Relaxed crystal structures

In5Se (C2/m), relaxed in r2SCAN:
{"group": "C2/m", "cell": {"a": 12.492, "b": 3.883, "c": 7.999, "beta": 121.28}, "sites": [["In", "2a", 0, 0, 0], ["In", "4i", 0.1531, 0, 0.8052], ["In", "4i", 0.342, 0, 0.6672], ["Se", "2d", 0, 0.5, 0.5]]}

HfIn (P4/mmm), relaxed in r2SCAN:
{"group": "P4/mmm", "cell": {"a": 3.1, "c": 4.442}, "sites": [["Hf", "1a", 0, 0, 0], ["In", "1d", 0.5, 0.5, 0.5]]}

Mg2RhIn5 (Cmcm), relaxed in r2SCAN:
{"group": "Cmcm", "cell": {"a": 4.144, "b": 9.602, "c": 17.698}, "sites": [["Mg", "8f", 0, 0.2487, 0.1658], ["Rh", "4c", 0, 0.8442, 0.25], ["In", "4c", 0, 0.5496, 0.25], ["In", "8f", 0, 0.0468, 0.6066], ["In", "8f", 0, 0.3505, 0.5328]]}

Mg2RhIn5 (P4/mmm), relaxed in r2SCAN:
{"group": "P4/mmm", "cell": {"a": 3.161, "c": 17.97}, "sites": [["Rh", "1a", 0, 0, 0], ["Mg", "2h", 0.5, 0.5, 0.0813], ["In", "2g", 0, 0, 0.2089], ["In", "2h", 0.5, 0.5, 0.3529], ["In", "1b", 0, 0, 0.5]]}

TiIn (P4/mmm), relaxed in r2SCAN:
{"group": "P4/mmm", "cell": {"a": 2.981, "c": 4.355}, "sites": [["Ti", "1a", 0, 0, 0], ["In", "1d", 0.5, 0.5, 0.5]]}

CeIn2Bi (P4/mmm), relaxed in r2SCAN:
{"group": "P4/mmm", "cell": {"a": 4.737, "c": 4.962}, "sites": [["Ce", "1a", 0, 0, 0], ["In", "2e", 0, 0.5, 0.5], ["Bi", "1c", 0.5, 0.5, 0]]}

PrIn2Bi (P4/mmm), relaxed in r2SCAN:
{"group": "P4/mmm", "cell": {"a": 4.79, "c": 4.902}, "sites": [["Pr", "1a", 0, 0, 0], ["In", "2e", 0, 0.5, 0.5], ["Bi", "1c", 0.5, 0.5, 0]]}
